Relaxed structures: YNiSn

In YNiSn, one Sn atom in 9 was replaced by Al, As or In. All runs used one cell of 27 atoms, in which the atoms and the lattice relaxed.

YNiSn (P31m), relaxed in r2SCAN:
{"group": "P31m", "cell": {"a": 7.246, "c": 3.926}, "sites": [["Ni", "1a", 0, 0, 0.0003], ["Ni", "2b", "1/3", "2/3", 0.4996], ["Sn", "3c", 0, 0.2558, 0.5002], ["Y", "3c", 0, 0.5922, 0.9999]]}

YNiSn (P31m), relaxed in PBEsol:
{"group": "P31m", "cell": {"a": 7.187, "c": 3.882}, "sites": [["Ni", "1a", 0, 0, 0.9997], ["Ni", "2b", "1/3", "2/3", 0.5003], ["Sn", "3c", 0, 0.744, 0.4998], ["Y", "3c", 0, 0.4084, 0.0001]]}

YNiSn (P31m), relaxed in HSE06:
{"group": "P31m", "cell": {"a": 7.252, "c": 3.899}, "sites": [["Ni", "1a", 0, 0, 0.9998], ["Ni", "2b", "1/3", "2/3", 0.5002], ["Sn", "3c", 0, 0.7457, 0.4998], ["Y", "3c", 0, 0.4093, 0.0001]]}

Al substituting for Sn in YNiSn (P31m), 1 in 9, relaxed in r2SCAN:
27
Lattice="7.1993 0 3.9167 -3.5993 6.2662 3.9161 -3.5993 -6.2662 3.9161" pbc="T T T"
Y -1.479 -2.565 3.912
Ni -0.004 0 3.908
Y 2.999 0 3.855
Ni 7.169 0 3.921
Y -1.479 2.565 3.912
Sn -2.681 -4.657 5.876
Ni 0.055 -4.225 5.872
Ni -3.616 -2.087 5.874
Ni 3.598 -2.089 5.879
Sn 0.926 -1.588 5.861
Sn -1.851 0 5.88
Sn 5.351 0 5.869
Sn 0.926 1.588 5.861
Ni -3.616 2.087 5.874
Ni 3.598 2.089 5.879
Ni 0.055 4.225 5.872
Sn -2.681 4.657 5.876
Y 2.106 -3.712 7.822
Y -1.481 -2.539 7.849
Ni -0.031 0 7.836
Y 2.925 0 7.838
Y -1.481 2.539 7.849
Y 2.106 3.712 7.822
Y -4.214 0 7.888
Sn 0.876 -1.581 9.801
Al -1.745 0 9.791
Sn 0.876 1.581 9.801

Al substituting for Sn in YNiSn (P31m), 1 in 9, relaxed in PBEsol:
27
Lattice="7.1437 0 3.8717 -3.5716 6.2176 3.8712 -3.5716 -6.2176 3.8712" pbc="T T T"
Y 2.976 0 3.816
Y -1.467 -2.549 3.867
Ni -0.003 0 3.863
Ni 7.113 0 3.875
Y -1.467 2.549 3.867
Sn -2.657 -4.619 5.809
Ni 0.052 -4.19 5.805
Ni -3.588 -2.07 5.806
Ni 3.571 -2.073 5.812
Sn 0.92 -1.58 5.794
Sn -1.838 0 5.81
Sn 5.308 0 5.803
Sn 0.92 1.58 5.794
Ni -3.588 2.07 5.806
Ni 3.571 2.073 5.812
Ni 0.052 4.19 5.805
Sn -2.657 4.619 5.809
Y 2.089 -3.68 7.734
Ni -0.031 0 7.747
Y 2.906 0 7.747
Y 2.089 3.68 7.734
Y -1.469 -2.522 7.756
Y -4.181 0 7.792
Y -1.469 2.522 7.756
Sn 0.873 -1.573 9.689
Al -1.745 0 9.678
Sn 0.873 1.573 9.689

Al substituting for Sn in YNiSn (P31m), 1 in 9, relaxed in HSE06:
27
Lattice="7.2172 0 3.8805 -3.6083 6.2806 3.8799 -3.6083 -6.2806 3.8799" pbc="T T T"
Y 3.014 0 3.817
Y -1.489 -2.58 3.877
Ni -0.007 0 3.87
Ni 7.197 0 3.887
Y -1.489 2.58 3.877
Sn -2.694 -4.674 5.824
Ni 0.048 -4.225 5.82
Ni -3.626 -2.091 5.821
Ni 3.609 -2.095 5.822
Sn 0.925 -1.581 5.804
Sn -1.848 0 5.828
Sn 5.372 0 5.81
Sn 0.925 1.581 5.804
Ni -3.626 2.091 5.821
Ni 3.609 2.095 5.822
Ni 0.048 4.225 5.82
Sn -2.694 4.674 5.824
Y 2.107 -3.712 7.748
Y 2.107 3.712 7.748
Y -1.488 -2.551 7.777
Y -4.217 0 7.817
Ni -0.022 0 7.761
Y 2.943 0 7.765
Y -1.488 2.551 7.777
Sn 0.877 -1.578 9.71
Al -1.744 0 9.701
Sn 0.877 1.578 9.71

As substituting for Sn in YNiSn (P31m), 1 in 9, relaxed in r2SCAN:
27
Lattice="7.2289 0 3.9119 -3.614 6.2412 3.9111 -3.614 -6.2412 3.9111" pbc="T T T"
Y -1.463 -2.551 3.917
Ni 0.015 0 3.919
Y 2.961 0 3.909
Y -1.463 2.551 3.917
Sn -1.846 0 5.848
Sn -2.686 -4.646 5.874
Ni 0.023 -4.202 5.876
Ni -3.602 -2.092 5.856
Ni 3.61 -2.086 5.868
Sn 0.922 -1.604 5.874
Sn 5.383 0 5.891
Sn 0.922 1.604 5.874
Ni -3.602 2.092 5.856
Ni 3.61 2.086 5.868
Ni 0.023 4.202 5.876
Sn -2.686 4.646 5.874
Y 2.146 -3.755 7.788
Y -4.27 0 7.825
Y 2.936 0 7.823
Y 2.146 3.755 7.788
Y -1.472 -2.501 7.853
Ni -0.058 0 7.886
Y -1.472 2.501 7.853
Sn 0.97 -1.609 9.765
As -1.957 0 9.773
Sn 0.97 1.609 9.765
Ni -0.047 0 11.664

As substituting for Sn in YNiSn (P31m), 1 in 9, relaxed in PBEsol:
27
Lattice="7.1628 0 3.8655 -3.5811 6.1951 3.865 -3.5811 -6.1951 3.865" pbc="T T T"
Y -1.451 -2.535 3.869
Ni 0.018 0 3.871
Y 2.946 0 3.857
Y -1.451 2.535 3.869
Sn -2.661 -4.614 5.798
Ni 0.029 -4.175 5.805
Ni -3.569 -2.077 5.784
Ni 3.578 -2.07 5.801
Sn 0.913 -1.588 5.809
Sn -1.832 0 5.776
Sn 5.33 0 5.824
Sn 0.913 1.588 5.809
Ni -3.569 2.077 5.784
Ni 3.578 2.07 5.801
Ni 0.029 4.175 5.805
Sn -2.661 4.614 5.798
Y 2.12 -3.72 7.7
Y -4.218 0 7.736
Y 2.91 0 7.733
Y 2.12 3.72 7.7
Y -1.466 -2.492 7.758
Ni -0.076 0 7.797
Y -1.466 2.492 7.758
Sn 0.953 -1.595 9.652
As -1.9 0 9.658
Sn 0.953 1.595 9.652
Ni -0.062 0 11.525

As substituting for Sn in YNiSn (P31m), 1 in 9, relaxed in HSE06:
27
Lattice="7.234 0 3.8781 -3.6168 6.2539 3.8777 -3.6168 -6.2539 3.8777" pbc="T T T"
Y -1.469 -2.562 3.883
Ni 0.017 0 3.884
Y 2.978 0 3.868
Y -1.469 2.562 3.883
Sn -2.696 -4.668 5.819
Ni 0.022 -4.208 5.824
Ni -3.601 -2.096 5.811
Ni 3.612 -2.09 5.814
Sn 0.916 -1.594 5.827
Sn -1.835 0 5.795
Sn 5.396 0 5.843
Sn 0.916 1.594 5.827
Ni -3.601 2.096 5.811
Ni 3.612 2.09 5.814
Ni 0.022 4.208 5.824
Sn -2.696 4.668 5.819
Y 2.141 -3.751 7.722
Y 2.141 3.751 7.722
Y -1.481 -2.518 7.784
Y -4.255 0 7.763
Ni -0.078 0 7.83
Y 2.947 0 7.757
Y -1.481 2.518 7.784
Sn 0.967 -1.602 9.684
As -1.916 0 9.69
Sn 0.967 1.602 9.684
Ni -0.071 0 11.555

In substituting for Sn in YNiSn (P31m), 1 in 9, relaxed in r2SCAN:
27
Lattice="7.2546 0 3.9175 -3.6272 6.2854 3.9172 -3.6272 -6.2854 3.9172" pbc="T T T"
Ni 0.038 0 0.032
Y -1.488 -2.564 3.915
Ni -0.013 0 3.912
Y 2.972 0 3.893
Y -1.488 2.564 3.915
Sn -2.703 -4.665 5.884
Ni -0.012 -4.166 5.878
Ni -3.637 -2.089 5.883
Ni 3.631 -2.096 5.868
Sn 0.935 -1.602 5.861
Sn -1.862 0 5.896
Sn 5.397 0 5.852
Sn 0.935 1.602 5.861
Ni -3.637 2.089 5.883
Ni 3.631 2.096 5.868
Ni -0.012 4.166 5.878
Sn -2.703 4.665 5.884
Y 2.142 -3.706 7.835
Y -1.477 -2.558 7.837
Ni 0.045 0 7.807
Y 2.966 0 7.833
Y -1.477 2.558 7.837
Y 2.142 3.706 7.835
Y -4.289 0 7.86
Sn 0.907 -1.595 9.8
In -1.843 0 9.798
Sn 0.907 1.595 9.8

In substituting for Sn in YNiSn (P31m), 1 in 9, relaxed in PBEsol:
27
Lattice="7.2021 0 3.8645 -3.601 6.2403 3.8643 -3.601 -6.2403 3.8643" pbc="T T T"
Ni 0.035 0 0.03
Y 2.953 0 3.842
Y -1.48 -2.548 3.863
Ni -0.014 0 3.858
Y -1.48 2.548 3.863
Sn -2.683 -4.629 5.805
Ni -0.012 -4.138 5.798
Ni -3.611 -2.073 5.805
Ni 3.604 -2.082 5.789
Sn 0.929 -1.593 5.78
Sn -1.849 0 5.816
Sn 5.356 0 5.772
Sn 0.929 1.593 5.78
Ni -3.611 2.073 5.805
Ni 3.604 2.082 5.789
Ni -0.012 4.138 5.798
Sn -2.683 4.629 5.805
Y 2.124 -3.677 7.728
Y -1.467 -2.541 7.731
Ni 0.042 0 7.704
Y 2.949 0 7.727
Y -1.467 2.541 7.731
Y 2.124 3.677 7.728
Y -4.254 0 7.752
Sn 0.904 -1.587 9.667
In -1.835 0 9.665
Sn 0.904 1.587 9.667

In substituting for Sn in YNiSn (P31m), 1 in 9, relaxed in HSE06:
27
Lattice="7.2803 0 3.8703 -3.6401 6.3084 3.8703 -3.6401 -6.3084 3.8703" pbc="T T T"
Ni 0.047 0 0.035
Y 2.989 0 3.846
Y -1.5 -2.581 3.87
Ni -0.017 0 3.863
Y -1.5 2.581 3.87
Sn -2.718 -4.687 5.815
Ni -0.013 -4.18 5.808
Ni -3.652 -2.096 5.814
Ni 3.644 -2.104 5.797
Sn 0.934 -1.599 5.787
Sn -1.861 0 5.828
Sn 5.423 0 5.776
Sn 0.934 1.599 5.787
Ni -3.652 2.096 5.814
Ni 3.644 2.104 5.797
Ni -0.013 4.18 5.808
Sn -2.718 4.687 5.815
Y 2.144 -3.709 7.74
Y -1.486 -2.575 7.743
Ni 0.05 0 7.711
Y 2.986 0 7.74
Y -1.486 2.575 7.743
Y 2.144 3.709 7.74
Y -4.296 0 7.765
Sn 0.907 -1.594 9.683
In -1.844 0 9.68
Sn 0.907 1.594 9.683
